Relaxed structures: Pnma NiGe(001) on P2/c GdTaO4(001)

3 cells of NiGe(001) on 2 of GdTaO4(001), with [100] along [010]; the film is strained by +2.8% and +0.1% in the plane and −1.7% along its normal. The learned potential PET-MAD placed the film on the substrate, for up to three pairs of terminations. DFT then relaxed up to 6 Å on each side of the interface, with the rest of the substrate held and the rest of the film rigid, and the same atoms of each slab alone.

The interface (14 Gd, 24 Ge, 24 Ni, 56 O and 14 Ta atoms), relaxed in r2SCAN+rVV10:
132
Lattice="0 5.4617 0 -10.282 0 0 0 0 43.2" pbc="T T F"
O -10.032 2.74 6.785
O -4.891 2.74 6.785
O -6.906 5.14 6.968
O -1.765 5.14 6.968
Ta -5.8 3.945 7.832
Ta -0.659 3.945 7.832
Gd -8.4 1.294 7.884
Gd -3.26 1.294 7.884
O -9.615 5.08 8.581
O -4.474 5.08 8.581
O -7.12 2.975 8.922
O -1.979 2.975 8.922
O -9.792 2.45 9.388
O -4.651 2.45 9.388
O -7.186 0.409 9.652
O -2.045 0.409 9.652
Ta -6 1.624 10.476
Ta -0.859 1.624 10.476
Gd -8.588 4.163 10.466
Gd -3.448 4.163 10.466
O -9.991 0.396 11.275
O -4.85 0.396 11.275
O -7.353 2.407 11.691
O -2.212 2.407 11.691
O -10.112 3.023 11.895
O -4.971 3.023 11.895
O -7.5 5.005 12.317
O -2.359 5.005 12.317
Gd -8.889 1.283 13.1
Gd -3.748 1.283 13.1
Ta -6.319 3.785 13.1
Ta -1.178 3.785 13.1
O -10.278 5.005 13.882
O -5.137 5.005 13.882
O -7.653 3.068 14.377
O -2.512 3.068 14.377
O -5.294 2.394 14.467
O -0.153 2.394 14.467
O -7.81 0.457 14.962
O -2.669 0.457 14.962
Ta -6.628 1.676 15.744
Ta -1.487 1.676 15.744
Gd -9.199 4.179 15.744
Gd -4.058 4.179 15.744
O -5.447 0.457 16.527
O -0.306 0.457 16.527
O -7.962 2.394 17.022
O -2.821 2.394 17.022
O -5.604 3.068 17.111
O -0.463 3.068 17.111
O -8.119 5.005 17.607
O -2.978 5.005 17.607
Gd -9.508 1.283 18.389
Gd -4.367 1.283 18.389
Ta -6.938 3.785 18.389
Ta -1.797 3.785 18.389
O -5.756 5.005 19.172
O -0.615 5.005 19.172
O -3.134 3.042 19.606
O -8.288 3.056 19.635
O -5.931 2.357 19.755
O -0.759 2.408 19.838
O -3.234 0.45 20.207
O -8.434 0.421 20.267
Ta -7.297 1.681 21.04
Gd -4.603 4.205 20.976
Ta -2.119 1.67 21.062
Gd -9.81 4.162 21.092
O -1.01 0.387 21.929
O -6.284 0.373 22.026
O -3.463 2.501 22.133
O -8.605 2.43 22.196
O -6.094 3.13 22.29
O -1.038 3.065 22.558
O -3.667 5.176 22.88
O -8.785 4.989 23.132
Ta -7.109 4.221 23.547
Ta -2.318 4.107 23.643
Gd -10.07 1.287 23.695
Gd -4.958 1.512 23.709
O -7.094 2.647 24.598
O -6.083 5.256 24.632
O -1.454 5.373 24.63
O -3.385 2.981 24.704
Ge -0.167 2.555 26.224
Ge -7.136 2.199 26.482
Ge -3.526 2.222 26.53
Ni -5.318 0.681 26.854
Ni -1.694 0.688 26.882
Ni -8.946 0.784 26.977
Ni -5.355 3.298 27.58
Ni -8.752 3.333 27.676
Ni -1.849 3.278 27.692
Ge -3.561 4.911 27.934
Ge -7.083 4.989 27.994
Ge -0.173 4.907 28.104
Ge -5.32 1.573 29.129
Ge -1.862 1.53 29.153
Ge -8.745 1.587 29.212
Ni -3.616 3.244 29.69
Ni -7.012 3.265 29.703
Ni -0.171 3.238 29.755
Ni -3.612 0.479 30.328
Ni -7.002 0.481 30.366
Ni -0.174 0.458 30.414
Ge -8.721 4.28 30.981
Ge -5.305 4.282 30.974
Ge -1.91 4.281 30.97
Ge -7.022 2.189 31.96
Ge -3.595 2.189 31.96
Ge -0.168 2.189 31.96
Ni -8.734 0.536 32.556
Ni -5.307 0.536 32.556
Ni -1.88 0.536 32.556
Ni -8.737 3.234 33.234
Ni -5.309 3.234 33.234
Ni -1.882 3.234 33.234
Ge -7.022 4.876 33.747
Ge -3.595 4.876 33.747
Ge -0.167 4.876 33.747
Ge -8.736 1.552 34.88
Ge -5.309 1.552 34.88
Ge -1.881 1.552 34.88
Ni -7.022 3.178 35.349
Ni -3.595 3.178 35.349
Ni -0.168 3.178 35.349
Ni -7.022 0.352 35.944
Ni -3.595 0.352 35.944
Ni -0.167 0.352 35.944
Ge -8.734 4.298 36.457
Ge -5.307 4.298 36.457
Ge -1.88 4.298 36.457

The strained slab of Pnma NiGe(001) alone (24 Ge and 24 Ni atoms), relaxed in r2SCAN+rVV10:
48
Lattice="0 5.4617 0 -10.282 0 0 0 0 23.04" pbc="T T F"
Ge -6.953 2.231 6.437
Ge -3.524 2.223 6.437
Ge -0.097 2.236 6.436
Ni -8.668 0.686 7.071
Ni -5.242 0.684 7.069
Ni -1.805 0.685 7.07
Ni -8.664 3.265 7.646
Ni -5.236 3.266 7.643
Ni -1.815 3.266 7.644
Ge -6.953 4.91 8.082
Ge -3.524 4.914 8.082
Ge -0.097 4.908 8.083
Ge -8.665 1.585 9.237
Ge -5.238 1.585 9.236
Ge -1.811 1.585 9.236
Ni -6.951 3.24 9.765
Ni -3.525 3.241 9.765
Ni -0.098 3.239 9.766
Ni -6.951 0.468 10.441
Ni -3.525 0.469 10.441
Ni -0.098 0.468 10.442
Ge -8.665 4.282 11.027
Ge -5.238 4.283 11.027
Ge -1.812 4.283 11.027
Ge -6.952 2.188 12.017
Ge -3.525 2.188 12.017
Ge -0.098 2.188 12.017
Ni -8.665 0.535 12.613
Ni -5.237 0.535 12.613
Ni -1.81 0.535 12.613
Ni -8.667 3.233 13.291
Ni -5.239 3.233 13.291
Ni -1.812 3.233 13.291
Ge -6.952 4.875 13.804
Ge -3.525 4.875 13.804
Ge -0.098 4.875 13.804
Ge -8.666 1.551 14.937
Ge -5.239 1.551 14.937
Ge -1.812 1.551 14.937
Ni -6.953 3.177 15.406
Ni -3.525 3.177 15.406
Ni -0.098 3.177 15.406
Ni -6.952 0.351 16.001
Ni -3.525 0.351 16.001
Ni -0.098 0.351 16.001
Ge -8.665 4.297 16.515
Ge -5.237 4.297 16.515
Ge -1.81 4.297 16.515
